Relaxed structures: Fm-3m Ag(100) on F-43m Li2AgSb(100)

5 cells of Ag(100) on 2 of Li2AgSb(100), with [031] along [001]; the film is strained by +2.0% and +2.0% in the plane and −2.8% along its normal. The learned potential PET-MAD placed the film on the substrate, for up to three pairs of terminations. DFT then relaxed up to 6 Å on each side of the interface, with the rest of the substrate held and the rest of the film rigid, and the same atoms of each slab alone.

The interface (44 Ag, 28 Li and 14 Sb atoms), relaxed in r2SCAN+rVV10:
86
Lattice="4.6549 4.6549 0 -4.6549 4.6549 0 0 0 48" pbc="T T F"
Li -2.327 2.336 7.028
Ag -0.003 4.668 7.568
Sb 0.046 2.131 8.327
Sb -0.046 7.2 8.331
Li 2.538 4.491 8.563
Li -2.543 4.822 8.57
Ag -2.326 2.329 9.986
Li 0.003 4.662 10.137
Li -0.001 0.008 10.242
Ag 2.326 2.331 10.189
Li -0.036 2.348 11.733
Li 0.044 6.968 11.734
Sb -2.322 4.635 11.759
Sb 2.32 4.68 11.76
Ag 0 0 13.373
Li -2.327 2.327 13.373
Li 2.327 2.327 13.373
Ag 0 4.655 13.373
Sb 0 2.327 15.019
Li -2.327 4.655 15.019
Li 2.327 4.655 15.019
Sb 0 6.982 15.019
Li 0 0 16.665
Ag -2.327 2.327 16.665
Ag 2.327 2.327 16.665
Li 0 4.655 16.665
Li 0 2.327 18.31
Sb -2.327 4.655 18.31
Sb 2.327 4.655 18.31
Li 0 6.982 18.31
Ag 0 0 19.956
Li -2.327 2.327 19.956
Li 2.327 2.327 19.956
Ag 0 4.655 19.956
Sb 0 2.327 21.602
Li -2.327 4.655 21.602
Li 2.327 4.655 21.602
Sb 0 6.982 21.602
Li 0 0 23.248
Ag -2.327 2.327 23.248
Ag 2.327 2.327 23.248
Li 0 4.655 23.248
Li -0.03 2.274 24.802
Sb -2.323 4.651 24.88
Sb 2.339 4.667 24.856
Li 0.016 6.937 24.954
Ag 0.036 0.064 26.525
Ag -0.008 4.412 26.508
Li 2.175 2.474 26.581
Li -2.23 2.276 26.656
Sb -0.096 6.855 27.889
Sb 0.053 2.264 28.475
Li -2.154 5.415 28.949
Li 3.963 4.345 29.244
Li 1.009 4.723 29.185
Ag -2.543 2.713 29.369
Ag 1.896 2.831 31.049
Ag -0.013 6.603 31.03
Ag -0.829 3.799 31.178
Ag -3.594 4.707 31.22
Ag 2.88 5.543 31.285
Ag 0.097 1.906 33.147
Ag -2.73 2.808 33.119
Ag 0.973 4.695 33.106
Ag -1.759 5.659 33.106
Ag -0.848 8.366 33.121
Ag 1.939 2.828 35.103
Ag -0.862 3.753 35.091
Ag -3.642 4.686 35.091
Ag 2.874 5.607 35.087
Ag 0.085 6.544 35.111
Ag 0.079 1.89 37.071
Ag -2.713 2.821 37.071
Ag 1.01 4.683 37.071
Ag -1.782 5.614 37.071
Ag -0.852 8.407 37.071
Ag 1.939 2.82 39.066
Ag -0.854 3.751 39.066
Ag -3.647 4.682 39.066
Ag 2.87 5.613 39.066
Ag 0.077 6.544 39.066
Ag 0.076 1.891 41.012
Ag -2.717 2.821 41.012
Ag 1.007 4.683 41.012
Ag -1.786 5.614 41.012
Ag -0.855 8.407 41.012

The slab of F-43m Li2AgSb(100) alone (14 Ag, 28 Li and 14 Sb atoms), relaxed in r2SCAN+rVV10:
56
Lattice="4.6549 4.6549 0 -4.6549 4.6549 0 0 0 35.84" pbc="T T F"
Li -2.327 2.336 6.641
Ag -0.003 4.668 7.18
Sb 0.046 2.131 7.939
Sb -0.046 7.2 7.944
Li 2.538 4.491 8.176
Li -2.543 4.822 8.183
Ag -2.326 2.329 9.599
Li 0.003 4.662 9.749
Ag 2.326 2.331 9.802
Li -0.001 0.008 9.854
Li -0.036 2.348 11.346
Li 0.044 6.968 11.346
Sb -2.322 4.635 11.371
Sb 2.32 4.68 11.373
Ag 0 0 12.986
Li -2.327 2.327 12.986
Li 2.327 2.327 12.986
Ag 0 4.655 12.986
Sb 0 2.327 14.631
Li -2.327 4.655 14.631
Li 2.327 4.655 14.631
Sb 0 6.982 14.631
Li 0 0 16.277
Ag -2.327 2.327 16.277
Ag 2.327 2.327 16.277
Li 0 4.655 16.277
Li 0 2.327 17.923
Sb -2.327 4.655 17.923
Sb 2.327 4.655 17.923
Li 0 6.982 17.923
Ag 0 0 19.569
Li -2.327 2.327 19.569
Li 2.327 2.327 19.569
Ag 0 4.655 19.569
Sb 0 2.327 21.214
Li -2.327 4.655 21.214
Li 2.327 4.655 21.214
Sb 0 6.982 21.214
Li 0 0 22.86
Ag -2.327 2.327 22.86
Ag 2.327 2.327 22.86
Li 0 4.655 22.86
Li -0.027 2.371 24.509
Sb -2.304 4.646 24.499
Sb 2.302 4.664 24.497
Li 0.032 6.932 24.514
Li 2.326 2.329 25.998
Ag 4.653 4.654 26.05
Li -2.323 2.325 26.138
Ag 0.001 4.649 26.25
Li 2.514 4.423 27.718
Li -2.509 4.883 27.709
Sb 0.188 2.291 27.914
Sb -0.189 7.013 27.909
Ag 2.326 6.982 28.748
Li -0.002 4.654 29.241

The strained slab of Fm-3m Ag(100) alone (30 Ag atoms), relaxed in r2SCAN+rVV10:
30
Lattice="4.6549 4.6549 0 -4.6549 4.6549 0 0 0 23.04" pbc="T T F"
Ag 1.945 2.8 6.587
Ag -0.848 3.731 6.587
Ag -3.641 4.662 6.587
Ag 2.876 5.593 6.587
Ag 0.083 6.524 6.587
Ag 0.084 1.868 8.534
Ag -2.709 2.799 8.534
Ag 1.015 4.661 8.534
Ag -1.778 5.592 8.534
Ag -0.847 8.385 8.534
Ag 1.947 2.798 10.528
Ag -0.846 3.729 10.528
Ag -3.639 4.66 10.528
Ag 2.878 5.591 10.528
Ag 0.085 6.522 10.528
Ag 0.086 1.867 12.512
Ag -2.707 2.798 12.512
Ag 1.017 4.66 12.512
Ag -1.776 5.591 12.512
Ag -0.845 8.384 12.512
Ag 1.945 2.797 14.507
Ag -0.848 3.728 14.507
Ag -3.641 4.659 14.507
Ag 2.876 5.59 14.507
Ag 0.083 6.521 14.507
Ag 0.083 1.868 16.453
Ag -2.71 2.799 16.453
Ag 1.014 4.661 16.453
Ag -1.779 5.592 16.453
Ag -0.849 8.385 16.453
